Relaxed surfaces of Cu44Ag6Cs2K (P-3)

Miller indices refer to the conventional cell with roughly a = 5.0 Å, c = 40.6 Å. A slab's termination, or an adsorbate's site, needn't be the most stable one. Unless it was free, the lattice is the bulk crystal's, which may come from another functional.

A (0001) slab (6 Ag, 2 Cs, 44 Cu and 1 K atoms), relaxed in r2SCAN with the first 48 atoms held:
53
Lattice="5.037 0 0 -2.5185 4.3621 0 0 0 52.486" pbc="T T F"
Cu 0 2.908 13.642
Cu 1.291 0.681 13.737
Cu 3.802 0.777 13.737
Cu 2.463 2.904 13.737
Cu 0.011 1.461 15.768
Cu 2.518 1.454 15.792
Cu -1.259 3.622 15.768
Cu 1.248 3.642 15.768
Cu 0 0 17.832
Cu -1.256 2.18 17.841
Cu 1.258 2.184 17.841
Cu -0.002 4.36 17.841
Cu 1.258 0.727 19.908
Cu 3.778 0.726 19.908
Cu 0 2.908 19.912
Cu 2.519 2.909 19.908
Cu 0 1.454 21.98
Cu 2.518 1.454 21.979
Cu -1.26 3.635 21.98
Cu 1.26 3.635 21.98
Cu 0 0 24.049
Cu 2.518 0 24.049
Cu -1.259 2.181 24.049
Cu 1.259 2.181 24.049
Cu 1.259 0.727 26.118
Cu 3.778 0.727 26.118
Cu 0 2.908 26.119
Cu 2.519 2.908 26.118
Cu -0.001 1.453 28.191
Cu 2.518 1.454 28.186
Cu -1.259 3.636 28.191
Cu 1.26 3.635 28.191
Cu 0 0 30.267
Cu 2.521 0.002 30.257
Cu 1.26 2.178 30.257
Cu 3.775 2.182 30.257
Cu 1.271 0.721 32.331
Cu 3.777 0.74 32.331
Cu 0 2.908 32.306
Cu 2.507 2.901 32.331
Cu 0.056 1.458 34.361
Cu -1.284 3.585 34.361
Cu 1.228 3.682 34.361
Cu 2.518 1.454 34.456
Ag 1.673 0.055 36.747
Ag 4.153 1.422 36.747
Ag 1.729 2.886 36.747
Cs 0 2.908 39.909
Cs 2.518 1.454 8.235
Ag 0.787 1.476 11.35
Ag -1.633 2.943 11.35
Ag 0.847 4.305 11.35
K 0 0 44.222

A (10-12) slab (18 Ag, 6 Cs, 132 Cu and 3 K atoms), relaxed in r2SCAN with the first 69 atoms held:
159
Lattice="5.037 0 0 0 41.4224 0 0 0 30.0694" pbc="T T F"
Cu 0.056 8.55 12.454
Cu 2.518 8.642 12.478
Cu 1.262 33.057 12.533
Cu 3.777 33.057 12.529
Cu 1.271 6.41 12.747
Cu 3.777 6.414 12.728
Cu 0 30.901 12.811
Cu 2.53 30.878 12.8
Cu 0 4.24 13.017
Cu 2.521 4.232 13.013
Ag 4.153 10.875 12.992
Cu 1.284 28.749 13.04
Cu 3.809 28.729 13.135
Cu 1.259 2.058 13.29
Cu 3.779 2.058 13.291
Ag 0.845 26.242 13.351
Cu 0 41.302 13.564
Cu 2.518 41.302 13.565
Cu 1.259 39.126 13.84
Cu 3.778 39.126 13.84
Cu 0 36.949 14.114
Cu 2.518 36.95 14.115
Ag 1.673 10.587 14.329
Cu 1.259 34.771 14.39
Cu 3.777 34.771 14.389
Cu 3.746 8.1 14.545
Cu 1.235 8.08 14.639
Ag 3.402 25.954 14.687
Cu 2.518 32.589 14.662
Cu 5.035 32.597 14.667
Cu 2.518 5.928 14.868
Cu 5.026 5.951 14.88
Cu 1.248 30.419 14.932
Cu 3.778 30.415 14.951
Cu 1.256 3.772 15.147
Cu 3.779 3.771 15.15
Cu 0 28.186 15.201
Cu 2.463 28.278 15.225
Cu 0 1.594 15.422
Cu 2.518 1.598 15.423
Cs 2.518 22.55 15.474
Cu 1.26 40.842 15.697
Cu 3.777 40.842 15.697
Ag 4.248 10.265 15.825
K 0 17.955 15.972
Cu 0 38.666 15.972
Cu 2.518 38.666 15.972
Ag 0.789 25.645 16.119
Cu 1.26 36.49 16.247
Cu 3.777 36.49 16.246
Cs 2.518 13.36 16.469
Cu 0 34.316 16.522
Cu 2.519 34.312 16.52
Cu 2.574 7.632 16.719
Cu 0 7.724 16.742
Cu 1.258 32.139 16.793
Cu 3.781 32.138 16.797
Cu 1.259 5.495 16.992
Cu 3.789 5.491 17.012
Cu 0.011 29.959 17.064
Cu 2.518 29.982 17.076
Cu 0.002 3.313 17.277
Cu 2.518 3.321 17.281
Ag 1.635 9.956 17.256
Cu 3.802 27.83 17.304
Cu 1.291 27.81 17.399
Cu 1.26 1.139 17.555
Cu 3.777 1.139 17.554
Ag 3.364 25.323 17.615
Cu 2.58 9.205 8.261
Cu 0.014 9.282 8.286
Cu 1.273 7.145 8.474
Cu 3.806 7.123 8.471
Cu 0.013 5.011 8.759
Cu 2.528 5.018 8.759
Ag 1.489 11.416 8.936
Cu 1.265 2.882 9.033
Cu 3.783 2.885 9.033
Cu 0.002 0.742 9.306
Cu 2.521 0.743 9.307
Cu 1.26 40.02 9.581
Cu 3.777 40.02 9.582
Cu 2.516 37.867 9.856
Cu 5.035 37.87 9.856
Ag 4.038 11.272 10.05
Cu 1.252 35.716 10.128
Cu 3.773 35.714 10.128
Cu 1.262 8.954 10.32
Cu 3.78 8.806 10.375
Cu 2.504 33.567 10.402
Cu 5.027 33.559 10.403
Cu 0.024 6.752 10.61
Cu 2.507 6.768 10.615
Cs 0.002 23.601 10.738
Ag 0.929 27.07 10.745
Cu 1.241 31.408 10.667
Cu 3.74 31.427 10.659
Cu 1.266 4.621 10.89
Cu 3.781 4.632 10.884
Cu 2.489 29.238 10.95
Cu 4.946 29.345 10.966
Cu 0.002 2.479 11.159
Cu 2.523 2.475 11.157
Cu 1.26 0.32 11.433
Cu 3.78 0.318 11.435
Cs 4.693 14.336 11.57
Ag 1.64 11.193 11.667
Cu 0.001 39.578 11.707
Cu 2.519 39.578 11.707
Ag 3.373 26.601 11.84
Cu 1.258 37.41 11.983
Cu 3.777 37.411 11.982
K 2.449 19.023 12.086
Cu 2.518 35.239 12.257
Cu 5.036 35.236 12.256
Cu 0.001 40.386 17.83
Cu 2.518 40.384 17.829
Cu 1.262 38.212 18.105
Cu 3.781 38.216 18.103
Cu 0.006 36.046 18.377
Cu 2.527 36.047 18.377
Ag 4.35 9.508 18.613
Cu 1.273 33.882 18.65
Ag 0.793 24.813 18.728
Cu 3.791 33.878 18.653
Cu 1.082 7.051 18.847
Cu 3.594 7.064 18.936
Cu 0.025 31.717 18.919
Cu 2.538 31.717 18.925
Cu 4.955 4.926 19.103
Cu 2.433 4.942 19.178
Cu 1.285 29.554 19.213
Cu 3.821 29.563 19.192
Cu 1.219 2.804 19.43
Cu 3.739 2.804 19.429
Cu 2.573 27.44 19.444
Cu 0.019 27.336 19.472
Cu 2.502 0.655 19.687
Cu 5.02 0.654 19.69
K 2.282 17.088 19.825
Ag 1.959 9.139 19.891
Cu 1.254 39.926 19.957
Cu 3.772 39.926 19.956
Cs 3.974 21.782 20.151
Cu 0.003 37.775 20.228
Cu 2.522 37.775 20.228
Ag 2.895 25.079 20.459
Cu 1.271 35.629 20.498
Cu 3.788 35.629 20.501
Cu 0.022 33.494 20.773
Cu 2.541 33.493 20.775
Cu 1.298 31.374 21.045
Cu 3.82 31.376 21.042
Cu 0.064 29.271 21.335
Cu 2.596 29.283 21.334
Ag 0.347 24.938 21.476
Cu 1.387 27.234 21.571
Cu 3.889 27.19 21.619
Cs 4.901 6.03 22.137

A (10-13) slab (18 Ag, 6 Cs, 132 Cu and 3 K atoms), relaxed in r2SCAN with the first 69 atoms held:
159
Lattice="5.037 0 0 2.5185 42.5554 0 0 0 29.3433" pbc="T T F"
Ag 3.402 24.67 12.341
Cu 2.574 6.236 12.526
Cu 5.039 1.884 12.649
Cu 1.259 4.084 12.584
Cu 3.789 4.078 12.603
Cu 5.037 6.326 12.559
Cu 2.518 1.892 12.654
Cu 3.779 42.248 12.707
Cu 6.296 42.249 12.707
K 5.037 16.583 12.817
Cs 2.518 21.205 12.783
Cu 3.778 37.86 12.817
Cu 6.296 37.86 12.817
Cu 2.518 40.054 12.762
Cu 5.037 40.053 12.761
Cs 2.518 11.961 12.852
Cu 3.777 33.473 12.927
Cu 6.296 33.472 12.928
Cu 2.518 35.668 12.873
Cu 5.037 35.667 12.873
Cu 6.285 29.088 13.032
Cu 2.518 31.274 12.981
Cu 5.035 31.282 12.986
Cu 5.037 26.84 13.076
Cu 2.463 26.929 13.109
Cu 3.778 29.082 13.05
Ag 1.635 8.495 13.294
Ag 5.826 24.22 13.734
Cu 1.228 5.579 14.561
Ag 4.192 8.075 14.595
Cu 1.26 1.211 14.729
Cu 3.775 1.213 14.726
Cu 2.507 3.407 14.679
Cu 5.037 3.386 14.665
Cu 3.753 5.549 14.653
Cu 3.777 39.382 14.837
Cu 6.296 39.382 14.838
Cu 2.518 41.577 14.783
Cu 5.037 41.573 14.781
Cu 3.777 34.997 14.948
Cu 6.297 34.997 14.948
Cu 2.518 37.19 14.893
Cu 5.037 37.19 14.893
Cu 2.519 32.802 15.002
Cu 5.037 32.806 15.004
Cu 3.802 26.275 15.133
Cu 2.518 28.438 15.121
Cu 5.048 28.417 15.107
Cu 3.781 30.611 15.06
Cu 6.295 30.613 15.056
Ag 3.364 23.749 15.191
Cu 6.328 26.245 15.225
Ag 1.729 7.604 16.051
Ag 5.921 23.329 16.492
Cu 3.777 2.742 16.735
Cu 5.093 4.895 16.677
Cu 2.518 4.984 16.709
Cu 2.521 0.542 16.8
Cu 5.037 0.55 16.805
Cu 1.271 2.736 16.754
Cs 5.037 19.863 16.934
Cu 2.519 38.712 16.912
Cu 5.037 38.712 16.913
Cu 3.777 40.907 16.857
Cu 6.297 40.907 16.858
Cs 5.037 10.619 17.003
K 2.518 15.241 16.968
Cu 3.778 36.519 16.968
Cu 6.296 36.519 16.968
Cs 4.994 22.699 8.249
Cu 1.288 5.239 8.427
Cu 3.786 5.255 8.424
Cu 5.094 7.314 8.402
Cu 2.53 3.106 8.498
Cu 5.045 3.115 8.5
Cu 2.528 7.415 8.454
Cu 1.264 0.963 8.556
Cu 3.782 0.961 8.557
Ag 5.963 26.181 8.621
Cu 2.519 41.36 8.612
Cu 5.038 41.359 8.612
Cu 2.513 37.03 8.725
Cu 5.032 37.033 8.725
Cu 3.775 39.198 8.67
Cu 6.295 39.198 8.669
Cu 2.498 32.702 8.835
Cu 5.019 32.695 8.835
Cu 3.769 34.863 8.777
Cu 6.285 34.864 8.778
Cu 3.733 30.55 8.888
Cu 6.27 30.533 8.887
K 2.505 17.899 9.008
Cu 2.48 28.343 8.968
Cu 4.944 28.448 8.991
Ag 4.056 9.443 9.322
Ag 3.386 25.616 9.629
Cu 3.774 6.864 10.435
Cu 2.536 4.66 10.513
Cu 5.027 4.677 10.52
Cu 1.254 6.757 10.484
Ag 1.58 9.262 10.478
Cu 2.52 0.341 10.63
Cu 5.041 0.338 10.627
Cu 1.261 2.515 10.573
Cu 3.784 2.506 10.578
Cu 2.517 38.54 10.74
Cu 5.037 38.541 10.74
Cu 3.779 40.718 10.686
Cu 6.297 40.72 10.685
Cu 5.032 34.179 10.85
Cu 3.776 36.361 10.796
Cu 6.294 36.36 10.797
Cu 3.769 32.003 10.91
Cu 6.292 32.002 10.907
Cu 2.515 34.182 10.851
Cu 6.3 27.615 10.986
Cu 2.512 29.81 10.956
Cu 5.031 29.836 10.979
Ag 5.923 25.003 11.104
Cu 3.793 27.651 11.079
Ag 4.186 8.922 12.004
Cu 2.525 34.337 17.024
Cu 5.043 34.336 17.025
Cu 2.539 29.981 17.136
Cu 5.062 29.976 17.13
Cu 3.791 32.154 17.082
Cu 6.31 32.157 17.079
Cu 2.572 25.605 17.221
Cu 3.807 27.812 17.183
Cu 6.332 27.8 17.206
Ag 4.255 7.216 17.266
Cu 5.039 25.658 17.26
Ag 3.137 23.081 17.986
Cu 3.632 4.114 18.735
Ag 2.01 6.583 18.736
Cu 2.453 1.972 18.78
Cu 1.114 4.13 18.81
Cu 4.971 1.986 18.853
Cu 2.506 40.212 18.929
Cu 5.024 40.212 18.931
Cu 3.747 42.381 18.888
Cu 6.266 42.382 18.888
Cu 2.521 35.869 19.038
Cu 5.039 35.869 19.038
Cu 3.774 38.04 18.98
Cu 6.292 38.039 18.981
Cu 3.788 33.701 19.095
Cu 6.307 33.702 19.093
Ag 5.565 22.868 19.193
Cu 3.821 29.404 19.207
Cu 6.339 29.399 19.211
Cu 2.541 31.545 19.154
Cu 5.06 31.543 19.151
Cu 6.431 25.212 19.295
Cu 2.606 27.272 19.279
Cu 5.104 27.275 19.291
Cu 3.908 25.145 19.365
Ag 4.602 6.145 19.837
Cs 2.458 2.894 21.9

A (10-12) slab (18 Ag, 6 Cs, 132 Cu and 3 K atoms), relaxed in r2SCAN with the first 57 atoms held:
159
Lattice="5.037 0 0 0 41.4224 0 0 0 28.8981" pbc="T T F"
Cu 1.259 38.207 12.18
Cu 3.778 38.207 12.18
Cu 0 36.031 12.455
Cu 2.518 36.03 12.454
Ag 4.192 9.668 12.668
Cu 1.258 33.852 12.729
Cu 3.778 33.852 12.729
Cu 1.228 7.181 12.885
Cu 3.753 7.161 12.979
Ag 0.884 25.035 13.027
Cu 0 31.67 13.002
Cu 2.516 31.678 13.006
Cu 0 5.009 13.208
Cu 2.507 5.032 13.22
Cu 1.259 29.496 13.291
Cu 3.766 29.5 13.272
Cu 1.26 2.853 13.49
Cu 3.775 2.853 13.486
Cu 2.518 27.268 13.541
Cu 4.981 27.36 13.565
Cu 2.518 0.675 13.762
Cu 5.036 0.68 13.763
Cs 0 21.631 13.814
Cu 1.259 39.923 14.037
Cu 3.778 39.923 14.037
Ag 1.729 9.346 14.165
K 2.518 17.036 14.312
Cu 0 37.747 14.312
Cu 2.518 37.747 14.312
Ag 3.308 24.727 14.458
Cu 1.259 35.572 14.586
Cu 3.778 35.572 14.587
Cs 0 12.441 14.809
Cu 0.001 33.393 14.86
Cu 2.518 33.397 14.862
Cu 0.056 6.713 15.058
Cu 2.518 6.805 15.082
Cu 1.262 31.219 15.137
Cu 3.777 31.22 15.133
Cu 3.777 4.577 15.332
Cu 1.271 4.573 15.351
Cu 2.53 29.041 15.404
Cu 0 29.063 15.415
Cu 0 2.403 15.621
Cu 2.521 2.394 15.617
Ag 4.153 9.037 15.596
Cu 1.284 26.912 15.644
Cu 3.809 26.891 15.739
Cu 1.259 0.221 15.894
Cu 3.779 0.22 15.895
Ag 0.845 24.404 15.955
Cu 0 39.464 16.169
Cu 2.518 39.465 16.169
Cu 1.259 37.288 16.444
Cu 3.778 37.288 16.444
Cu 0 35.112 16.719
Cu 2.518 35.112 16.719
Cu 2.508 36.898 8.279
Cu 5.027 36.896 8.279
Cu 1.247 34.781 8.467
Cu 3.764 34.782 8.467
Cu 1.132 7.799 8.72
Cu 3.665 7.837 8.668
Cu 2.5 32.65 8.745
Cu 5.016 32.657 8.744
Ag 2.173 10.096 8.797
Cu 4.959 5.748 8.948
Cu 2.454 5.759 8.947
Cu 1.215 30.526 9.006
Cu 3.752 30.509 9.007
Cs 2.519 22.681 9.134
Cu 1.22 3.659 9.236
Cu 3.735 3.656 9.24
Ag 3.459 26.163 9.169
Cu 5.001 28.345 9.308
Cu 2.426 28.447 9.321
Cu 2.495 1.544 9.509
Cu 5.013 1.544 9.508
Ag 4.659 9.944 9.821
Cu 1.246 40.839 9.77
Cu 3.765 40.839 9.769
Cu 2.511 38.703 9.988
Cu 5.03 38.701 9.987
Cs 3.572 13.236 10.202
Ag 0.881 25.707 10.233
Cu 1.253 36.539 10.339
Cu 3.771 36.539 10.339
K 0.161 18.068 10.418
Cu 2.512 34.349 10.599
Cu 5.031 34.353 10.6
Cu 4.984 7.578 10.844
Cu 2.501 7.665 10.816
Cu 1.249 32.187 10.872
Cu 3.773 32.185 10.87
Cu 3.737 5.448 11.09
Cu 1.233 5.455 11.069
Cu 5.029 30.01 11.137
Cu 2.512 30.038 11.155
Cu 2.494 3.291 11.365
Cu 5.017 3.289 11.359
Cu 3.781 27.831 11.386
Cu 1.272 27.875 11.476
Cu 1.245 1.12 11.634
Cu 3.764 1.125 11.631
Ag 1.727 10.172 11.552
Ag 3.407 25.249 11.765
Cu 2.512 40.371 11.892
Cu 5.029 40.37 11.893
Ag 1.631 8.822 16.858
Cu 1.27 32.951 17.006
Cu 3.789 32.954 17.003
Cu 3.763 6.196 17.149
Ag 3.307 23.873 17.065
Cu 1.255 6.24 17.24
Cu 0.019 30.78 17.266
Cu 2.542 30.778 17.26
Cu 2.525 4.033 17.469
Cu 0.007 4.061 17.488
Cu 1.3 28.618 17.53
Cu 3.804 28.611 17.552
Cu 1.264 1.888 17.757
Cu 3.787 1.886 17.755
Cu 2.537 26.393 17.803
Cu 0.053 26.485 17.779
Cu 0.005 41.147 18.028
Cu 2.524 41.151 18.028
K 4.867 15.998 18.208
Cu 1.265 38.985 18.297
Cu 3.781 38.984 18.297
Ag 4.16 8.364 18.391
Cs 1.432 20.816 18.416
Cu 0.006 36.798 18.56
Cu 2.524 36.796 18.56
Ag 0.373 24.114 18.795
Cu 1.271 34.638 18.91
Cu 3.79 34.637 18.907
Cu 0.022 32.507 19.126
Cu 2.54 32.507 19.123
Cu 2.61 5.62 19.306
Cu 0.036 5.724 19.319
Cu 1.301 30.393 19.383
Cu 3.816 30.391 19.387
Ag 1.583 7.906 19.455
Cs 2.516 11.388 19.484
Cu 3.822 3.539 19.617
Cu 1.284 3.556 19.615
Cu 0.077 28.3 19.673
Cu 2.583 28.289 19.672
Ag 2.86 23.95 19.818
Cu 0.02 1.408 19.888
Cu 2.536 1.415 19.887
Cu 3.904 26.248 19.902
Cu 1.373 26.212 19.954
Cu 1.272 40.693 20.154
Cu 3.788 40.694 20.154
Cu 0.008 38.562 20.427
Cu 2.526 38.56 20.427
Cu 1.266 36.445 20.621
Cu 3.784 36.444 20.619

A (10-11) slab (18 Ag, 6 Cs, 132 Cu and 3 K atoms), relaxed in r2SCAN with the first 98 atoms held:
159
Lattice="5.037 0 0 2.5185 40.7276 0 0 0 32.7675" pbc="T T F"
Cs 5.037 24.181 12.414
Ag 4.192 12.163 12.527
Ag 3.308 27.327 12.731
Cu 3.777 33.855 12.722
Cu 6.299 33.854 12.726
Cu 2.519 1.434 12.888
Cu 5.037 1.435 12.889
Cu 1.228 9.713 13.002
Cu 3.753 9.702 13.099
Cu 2.53 31.716 13.219
Cu 5.037 31.739 13.228
K 2.518 19.663 13.39
Cu 3.778 40.027 13.39
Cu 6.296 40.027 13.39
Cu 2.507 7.61 13.561
Cu 5.037 7.587 13.551
Cu 6.321 29.624 13.681
Cu 3.809 29.613 13.777
Cu 2.518 37.892 13.891
Cu 5.037 37.891 13.891
Ag 1.729 11.999 14.049
Cu 1.26 5.471 14.058
Cu 3.775 5.472 14.054
Ag 5.882 27.163 14.253
Cs 5.037 15.145 14.366
Cu 3.777 35.753 14.392
Cu 6.296 35.753 14.393
Cu 2.518 3.334 14.556
Cu 5.036 3.339 14.557
Cu 2.518 33.612 14.892
Cu 5.035 33.62 14.896
Cu 1.259 1.201 15.057
Cu 3.778 1.201 15.057
Cu 5.093 9.475 15.213
Cu 2.518 9.569 15.227
Cu 3.778 31.48 15.407
Cu 6.285 31.482 15.388
Ag 4.153 11.843 15.505
Ag 3.402 27.016 15.612
Cu 2.518 39.793 15.558
Cu 5.037 39.793 15.558
Cu 1.271 7.377 15.729
Cu 3.777 7.379 15.709
Cu 5.037 29.29 15.889
Cu 2.463 29.384 15.903
Cu 3.777 37.658 16.059
Cu 6.297 37.658 16.06
Cu 2.521 5.238 16.221
Cu 5.037 5.247 16.224
Cu 2.519 35.52 16.56
Cu 5.037 35.524 16.561
Cu 1.259 3.105 16.724
Cu 3.779 3.105 16.725
Cs 2.518 23.714 16.751
Ag 1.673 11.696 16.864
Ag 5.826 26.859 17.068
Cu 3.781 33.387 17.063
Cu 6.295 33.387 17.059
Cu 2.518 0.968 17.226
Cu 5.037 0.967 17.225
Cu 3.746 9.245 17.339
Cu 1.235 9.235 17.436
Cu 5.048 31.249 17.556
Cu 2.518 31.272 17.565
K 5.037 19.196 17.727
Cu 3.778 39.56 17.727
Cu 6.296 39.56 17.727
Cu 2.518 7.119 17.888
Cu 5.026 7.143 17.898
Cu 3.802 29.156 18.018
Cu 6.328 29.146 18.114
Cu 2.518 37.424 18.228
Cu 5.037 37.424 18.228
Cu 1.256 5.004 18.391
Cu 3.779 5.004 18.395
Ag 4.248 11.532 18.386
Ag 3.364 26.695 18.59
Cs 2.518 14.678 18.703
Cu 3.778 35.286 18.73
Cu 6.295 35.286 18.729
Cu 2.518 2.872 18.894
Cu 5.037 2.867 18.893
Cu 5.037 33.145 19.229
Cu 2.516 33.153 19.233
Cu 1.26 0.733 19.394
Cu 3.777 0.733 19.394
Cu 2.574 9.007 19.55
Cu 5.037 9.101 19.564
Cu 3.766 31.015 19.725
Cu 6.296 31.013 19.744
Ag 1.635 11.375 19.842
Ag 5.921 26.549 19.949
Cu 2.518 39.326 19.895
Cu 5.037 39.326 19.895
Cu 1.259 6.912 20.046
Cu 3.789 6.909 20.066
Cu 2.518 28.823 20.226
Cu 4.981 28.917 20.24
Ag 2.165 12.132 8.645
Cu 3.668 9.884 8.74
Cu 1.131 9.842 8.791
Cu 2.456 7.844 9.24
Cu 4.96 7.831 9.243
K 5.278 20.081 9.487
Cs 3.51 15.424 9.604
Cu 1.222 5.784 9.749
Ag 4.653 12.114 9.675
Cu 3.737 5.782 9.752
Cu 2.499 3.704 10.241
Cu 5.016 3.705 10.239
Cu 1.251 1.609 10.736
Cu 3.77 1.607 10.735
Cu 4.984 9.869 10.928
Cu 2.5 9.964 10.889
Cu 2.515 40.229 11.236
Cu 5.033 40.229 11.235
Cu 1.234 7.79 11.38
Cu 3.736 7.784 11.402
Ag 1.723 12.542 11.365
Cu 3.777 38.111 11.735
Cu 6.295 38.112 11.735
Cu 2.495 5.672 11.899
Cu 5.018 5.671 11.893
Cu 2.518 35.988 12.233
Cu 5.037 35.987 12.232
Cu 1.248 3.55 12.391
Cu 3.767 3.553 12.388
Cu 3.776 37.208 20.395
Cu 6.294 37.21 20.393
Cu 2.52 4.776 20.549
Cu 5.039 4.77 20.548
Cu 2.514 35.094 20.895
Cu 5.034 35.09 20.893
Cu 1.26 2.641 21.052
Cu 3.778 2.642 21.051
Ag 3.402 26.344 21.298
Cu 3.77 32.989 21.386
Cu 6.292 32.979 21.393
Cu 5.037 0.516 21.55
Cu 2.518 0.514 21.551
Cs 5.59 23.248 21.715
Cu 2.53 30.883 21.882
Cu 5.011 30.899 21.885
Cu 3.776 39.126 22.054
Cu 6.295 39.126 22.054
Cu 6.293 28.884 22.334
Cu 3.774 28.73 22.401
Cu 2.515 37.016 22.551
Cu 5.034 37.017 22.551
Ag 6.022 26.468 22.91
Cu 3.771 34.917 23.05
Cu 6.29 34.913 23.05
Cu 2.508 32.818 23.546
Cu 5.022 32.826 23.546
Ag 3.536 26.431 24.033
Cu 3.762 30.732 24.05
Cu 6.266 30.756 24.052
Cu 5.019 28.626 24.46
Cu 2.454 28.706 24.476

A (10-11) slab (18 Ag, 6 Cs, 132 Cu and 3 K atoms), relaxed in r2SCAN with the first 91 atoms held:
159
Lattice="5.037 0 0 2.5185 40.7276 0 0 0 32.2714" pbc="T T F"
Cs 5.037 24.181 12.414
Ag 4.192 12.163 12.527
Ag 3.308 27.327 12.731
Cu 3.777 33.855 12.722
Cu 6.299 33.854 12.726
Cu 2.519 1.434 12.888
Cu 5.037 1.435 12.889
Cu 1.228 9.713 13.002
Cu 3.753 9.702 13.099
Cu 2.53 31.716 13.219
Cu 5.037 31.739 13.228
K 2.518 19.663 13.39
Cu 3.778 40.027 13.39
Cu 6.296 40.027 13.39
Cu 2.507 7.61 13.561
Cu 5.037 7.587 13.551
Cu 6.321 29.624 13.681
Cu 3.809 29.613 13.777
Cu 2.518 37.892 13.891
Cu 5.037 37.891 13.891
Ag 1.729 11.999 14.049
Cu 1.26 5.471 14.058
Cu 3.775 5.472 14.054
Ag 5.882 27.163 14.253
Cs 5.037 15.145 14.366
Cu 3.777 35.753 14.392
Cu 6.296 35.753 14.393
Cu 2.518 3.334 14.556
Cu 5.036 3.339 14.557
Cu 2.518 33.612 14.892
Cu 5.035 33.62 14.896
Cu 1.259 1.201 15.057
Cu 3.778 1.201 15.057
Cu 5.093 9.475 15.213
Cu 2.518 9.569 15.227
Cu 3.778 31.48 15.407
Cu 6.285 31.482 15.388
Ag 4.153 11.843 15.505
Ag 3.402 27.016 15.612
Cu 2.518 39.793 15.558
Cu 5.037 39.793 15.558
Cu 1.271 7.377 15.729
Cu 3.777 7.379 15.709
Cu 5.037 29.29 15.889
Cu 2.463 29.384 15.903
Cu 3.777 37.658 16.059
Cu 6.297 37.658 16.06
Cu 2.521 5.238 16.221
Cu 5.037 5.247 16.224
Cu 2.519 35.52 16.56
Cu 5.037 35.524 16.561
Cu 1.259 3.105 16.724
Cu 3.779 3.105 16.725
Cs 2.518 23.714 16.751
Ag 1.673 11.696 16.864
Ag 5.826 26.859 17.068
Cu 3.781 33.387 17.063
Cu 6.295 33.387 17.059
Cu 2.518 0.968 17.226
Cu 5.037 0.967 17.225
Cu 3.746 9.245 17.339
Cu 1.235 9.235 17.436
Cu 5.048 31.249 17.556
Cu 2.518 31.272 17.565
K 5.037 19.196 17.727
Cu 3.778 39.56 17.727
Cu 6.296 39.56 17.727
Cu 2.518 7.119 17.888
Cu 5.026 7.143 17.898
Cu 3.802 29.156 18.018
Cu 6.328 29.146 18.114
Cu 2.518 37.424 18.228
Cu 5.037 37.424 18.228
Cu 1.256 5.004 18.391
Cu 3.779 5.004 18.395
Ag 4.248 11.532 18.386
Ag 3.364 26.695 18.59
Cs 2.518 14.678 18.703
Cu 3.778 35.286 18.73
Cu 6.295 35.286 18.729
Cu 2.518 2.872 18.894
Cu 5.037 2.867 18.893
Cu 5.037 33.145 19.229
Cu 2.516 33.153 19.233
Cu 1.26 0.733 19.394
Cu 3.777 0.733 19.394
Cu 2.574 9.007 19.55
Cu 5.037 9.101 19.564
Cu 3.766 31.015 19.725
Cu 6.296 31.013 19.744
Ag 1.635 11.375 19.842
Ag 2.163 12.125 8.636
Cu 3.668 9.877 8.74
Cu 1.131 9.834 8.792
Cu 2.457 7.837 9.239
Cu 4.96 7.825 9.243
K 5.278 20.064 9.469
Cs 3.491 15.421 9.59
Cu 1.222 5.779 9.748
Ag 4.649 12.11 9.67
Cu 3.737 5.775 9.752
Cu 2.498 3.7 10.24
Cu 5.017 3.7 10.239
Cu 1.251 1.606 10.736
Cu 3.77 1.605 10.734
Cu 4.985 9.868 10.928
Cu 2.501 9.958 10.888
Cu 2.515 40.228 11.234
Cu 5.034 40.228 11.234
Cu 1.234 7.788 11.38
Cu 3.736 7.782 11.402
Ag 1.723 12.527 11.361
Ag 5.881 27.682 11.563
Cu 4.948 30.013 11.641
Cu 2.51 29.765 11.653
Cu 3.777 38.111 11.735
Cu 6.294 38.111 11.735
Cu 2.495 5.671 11.898
Cu 5.018 5.669 11.892
Cu 2.518 35.989 12.233
Cu 5.037 35.987 12.234
Cu 1.249 3.549 12.391
Cu 3.767 3.552 12.388
Ag 5.821 26.242 19.753
Cu 2.52 39.34 19.894
Cu 5.039 39.337 19.895
Cu 1.262 6.92 20.047
Cu 3.794 6.906 20.056
Cu 2.542 28.927 20.216
Cu 5.031 28.83 20.26
Cu 3.78 37.216 20.395
Cu 6.3 37.215 20.393
Cu 2.521 4.779 20.548
Cu 5.042 4.774 20.548
Cu 2.526 35.093 20.89
Cu 5.044 35.093 20.888
Cu 3.779 2.647 21.05
Cu 1.261 2.646 21.05
Ag 2.939 26.686 21.415
Cu 3.794 32.977 21.384
Cu 6.31 32.979 21.386
Cs 3.534 23.333 21.466
Cu 2.52 0.522 21.553
Cu 5.039 0.525 21.553
Cu 2.567 30.869 21.886
Cu 5.074 30.853 21.878
Cu 3.78 39.134 22.051
Cu 6.3 39.133 22.051
Cu 6.444 28.825 22.43
Ag 5.42 26.505 22.472
Cu 3.92 28.806 22.515
Cu 5.041 37.024 22.549
Cu 2.524 37.023 22.55
Cu 3.786 34.924 23.043
Cu 6.303 34.926 23.042
Cu 5.051 32.846 23.548
Cu 2.529 32.847 23.55
Cu 3.795 30.783 23.983
Cu 6.311 30.766 23.97
